Relaxed point defects in Sc3Ni2Si3 (Cmcm)

Each is one defect in a periodic cell, named by the atoms that it adds and removes. Nearby atoms may have rearranged, and its site needn't be the most stable one. Unless it was free, the lattice is the bulk crystal's, which may come from another functional.

One Sc vacancy (Ni20Sc29Si30), relaxed in PBEsol:
79
Lattice="0 -9.5771 0 -9.8551 4.7885 0 0 0 -12.9695" pbc="T T T"
Si -5.895 -3.674 -12.464
Si -1.965 -3.661 -12.469
Si -7.89 1.128 -12.469
Si -3.96 1.115 -12.464
Si 0 -8.434 -12.362
Ni -2.003 -7.549 -11.786
Ni -7.852 -2.761 -11.786
Ni -3.927 -2.788 -11.716
Ni 0 -2.804 -11.737
Ni -5.928 2 -11.716
Sc -3.935 -5.589 -11.516
Sc 0 -5.636 -11.504
Sc -7.907 -5.547 -11.486
Sc -5.92 -0.8 -11.516
Sc -1.948 -0.758 -11.486
Si -1.943 -6.419 -9.727
Si -5.938 -6.309 -9.727
Sc -1.963 -3.498 -9.727
Sc -5.866 -3.45 -9.727
Si -7.912 -1.63 -9.727
Si 0 -1.594 -9.727
Si -3.917 -1.521 -9.727
Sc -7.892 1.291 -9.727
Sc -3.989 1.339 -9.727
Sc 0 -5.636 -7.95
Sc -7.907 -5.547 -7.968
Sc -1.948 -0.758 -7.968
Sc -3.935 -5.589 -7.938
Sc -5.92 -0.8 -7.938
Ni -2.003 -7.549 -7.668
Ni -7.852 -2.761 -7.668
Ni -3.927 -2.788 -7.738
Ni 0 -2.804 -7.717
Ni -5.928 2 -7.738
Si 0 -8.434 -7.092
Si -5.895 -3.674 -6.991
Si -1.965 -3.661 -6.985
Si -7.89 1.128 -6.985
Si -3.96 1.115 -6.991
Si -5.915 -5.923 -5.988
Si -1.974 -5.897 -5.962
Si -7.882 -1.109 -5.962
Si -3.94 -1.135 -5.988
Si 0 -1.106 -6.005
Ni 0 -6.799 -5.256
Ni -3.941 -6.795 -5.238
Ni -5.914 -2.007 -5.238
Ni -1.963 -1.991 -5.248
Ni -7.892 2.797 -5.248
Sc -7.887 -3.997 -5.049
Sc -3.937 -4.004 -5.037
Sc 0 -3.998 -5.037
Sc -5.919 0.785 -5.037
Sc -1.968 0.792 -5.049
Si 0 -8.048 -3.242
Sc -5.919 -6.121 -3.242
Sc -1.969 -6.118 -3.242
Si -5.912 -3.267 -3.242
Si -1.964 -3.255 -3.242
Sc -7.886 -1.329 -3.242
Sc -3.936 -1.333 -3.242
Sc 0 -1.313 -3.242
Si -7.891 1.533 -3.242
Si -3.943 1.521 -3.242
Sc -7.887 -3.997 -1.435
Sc -3.937 -4.004 -1.448
Sc 0 -3.998 -1.448
Sc -5.919 0.785 -1.448
Sc -1.968 0.792 -1.435
Ni -3.941 -6.795 -1.247
Ni 0 -6.799 -1.229
Ni -5.914 -2.007 -1.247
Ni -1.963 -1.991 -1.237
Ni -7.892 2.797 -1.237
Si -5.915 -5.923 -0.496
Si -1.974 -5.897 -0.523
Si -7.882 -1.109 -0.523
Si -3.94 -1.135 -0.496
Si 0 -1.106 -0.48

One Ni vacancy (Ni19Sc30Si30), relaxed in PBEsol:
79
Lattice="0 -9.5771 0 -9.8551 4.7885 0 0 0 -12.9695" pbc="T T T"
Si 0 -8.441 -12.474
Si -5.915 -3.657 -12.469
Si -1.971 -3.652 -12.468
Si -7.885 1.136 -12.468
Si -3.94 1.132 -12.469
Ni -1.972 -7.588 -11.702
Ni -7.883 -2.8 -11.702
Ni -3.945 -2.79 -11.718
Ni 0 -2.803 -11.705
Ni -5.91 1.998 -11.718
Sc -7.885 -5.578 -11.526
Sc -3.938 -5.577 -11.519
Sc 0 -5.579 -11.515
Sc -5.917 -0.788 -11.519
Sc -1.97 -0.789 -11.526
Sc 0 -8.255 -9.743
Si -5.91 -6.309 -9.729
Si -1.974 -6.32 -9.712
Sc -5.91 -3.459 -9.727
Sc -1.967 -3.458 -9.723
Si -7.881 -1.532 -9.712
Si -3.945 -1.52 -9.729
Si 0 -1.524 -9.73
Sc -7.888 1.331 -9.723
Sc -3.945 1.33 -9.727
Sc -7.882 -5.577 -7.943
Sc -3.937 -5.574 -7.918
Sc 0 -5.597 -7.918
Sc -5.919 -0.785 -7.918
Sc -1.973 -0.788 -7.943
Ni -1.961 -7.551 -7.677
Ni -7.894 -2.762 -7.677
Ni -3.943 -2.785 -7.742
Ni 0 -2.79 -7.734
Ni -5.912 2.004 -7.742
Si 0 -8.489 -7.059
Si -5.909 -3.668 -6.997
Si -1.969 -3.661 -6.989
Si -7.886 1.128 -6.989
Si -3.946 1.12 -6.997
Si -5.909 -5.921 -5.98
Si -1.905 -5.911 -5.952
Si -7.95 -1.122 -5.952
Si -3.946 -1.133 -5.98
Si 0 -1.103 -5.977
Ni -3.916 -6.785 -5.243
Ni -5.939 -1.996 -5.243
Ni -1.963 -1.997 -5.247
Ni -7.893 2.792 -5.247
Sc -7.909 -3.97 -5.051
Sc -1.947 0.818 -5.051
Sc -3.936 -4.002 -5.045
Sc 0 -4.025 -5.041
Sc -5.919 0.787 -5.045
Si -5.91 -3.276 -3.253
Si -3.945 1.513 -3.253
Si 0 -8.052 -3.223
Sc -5.915 -6.12 -3.249
Sc -2.008 -6.119 -3.208
Si -1.962 -3.266 -3.247
Sc -7.847 -1.33 -3.208
Sc -3.941 -1.331 -3.249
Sc 0 -1.318 -3.243
Si -7.893 1.523 -3.247
Sc 0 -4.006 -1.452
Sc -7.887 -4.004 -1.449
Sc -3.941 -3.998 -1.449
Sc -5.914 0.791 -1.449
Sc -1.968 0.785 -1.449
Ni -3.943 -6.788 -1.26
Ni 0 -6.767 -1.26
Ni -5.912 -1.999 -1.26
Ni -1.972 -1.995 -1.262
Ni -7.883 2.794 -1.262
Si -5.912 -5.92 -0.507
Si -1.976 -5.923 -0.486
Si -7.879 -1.135 -0.486
Si -3.943 -1.131 -0.507
Si 0 -1.145 -0.494

One Si vacancy (Ni20Sc30Si29), relaxed in PBEsol:
79
Lattice="0 -9.5771 0 -9.8551 4.7885 0 0 0 -12.9695" pbc="T T T"
Si -5.946 -3.689 -12.461
Si -1.979 -3.642 -12.469
Si -7.876 1.147 -12.469
Si -3.909 1.1 -12.461
Ni -1.932 -7.556 -11.752
Ni -7.923 -2.767 -11.752
Ni -3.975 -2.805 -11.717
Ni 0 -2.785 -11.692
Ni -5.88 1.984 -11.717
Sc -7.858 -5.617 -11.523
Sc -3.943 -5.576 -11.524
Sc 0 -5.538 -11.532
Sc -5.913 -0.787 -11.524
Sc -1.997 -0.828 -11.523
Sc 0 -8.254 -9.881
Si -5.903 -6.324 -9.725
Si -1.951 -6.312 -9.73
Sc -5.946 -3.465 -9.732
Sc -1.984 -3.469 -9.722
Si -7.904 -1.524 -9.73
Si -3.952 -1.535 -9.725
Si 0 -1.539 -9.721
Sc -7.871 1.32 -9.722
Sc -3.909 1.323 -9.732
Sc -7.882 -5.578 -7.943
Sc -3.937 -5.581 -7.935
Sc 0 -5.583 -7.931
Sc -5.918 -0.793 -7.935
Sc -1.973 -0.79 -7.943
Ni -1.964 -7.581 -7.748
Ni -7.891 -2.792 -7.748
Ni -3.945 -2.795 -7.737
Ni 0 -2.776 -7.714
Ni -5.911 1.994 -7.737
Si 0 -8.453 -7.033
Si -5.919 -3.652 -6.988
Si -1.974 -3.664 -6.99
Si -7.881 1.124 -6.99
Si -3.936 1.137 -6.988
Si -5.912 -5.922 -5.984
Si -1.973 -5.93 -5.983
Si -7.882 -1.142 -5.983
Si -3.943 -1.133 -5.984
Si 0 -1.116 -5.974
Ni -3.944 -6.785 -5.215
Ni 0 -6.787 -5.232
Ni -5.911 -1.996 -5.215
Ni -1.972 -2 -5.245
Ni -7.883 2.789 -5.245
Sc -7.889 -4.002 -5.038
Sc -3.954 -4.005 -5.035
Sc 0 -3.997 -5.043
Sc -5.901 0.783 -5.035
Sc -1.966 0.787 -5.038
Si -1.971 -3.264 -3.258
Si -7.885 1.525 -3.258
Si 0 -8.053 -3.229
Sc -5.92 -6.118 -3.244
Sc -1.96 -6.121 -3.236
Si -5.928 -3.265 -3.222
Sc -7.895 -1.333 -3.236
Sc -3.935 -1.33 -3.244
Sc 0 -1.309 -3.213
Si -3.927 1.523 -3.222
Sc -7.948 -3.977 -1.377
Sc -3.94 -4.004 -1.449
Sc 0 -3.981 -1.449
Sc -5.915 0.785 -1.449
Sc -1.908 0.812 -1.377
Ni 0 -6.736 -1.25
Ni -1.979 -2.002 -1.275
Ni -7.876 2.786 -1.275
Ni -3.939 -6.799 -1.231
Ni -5.916 -2.01 -1.231
Si -5.916 -5.934 -0.509
Si -1.963 -5.913 -0.503
Si 0 -1.178 -0.492
Si -7.892 -1.124 -0.503
Si -3.939 -1.145 -0.509
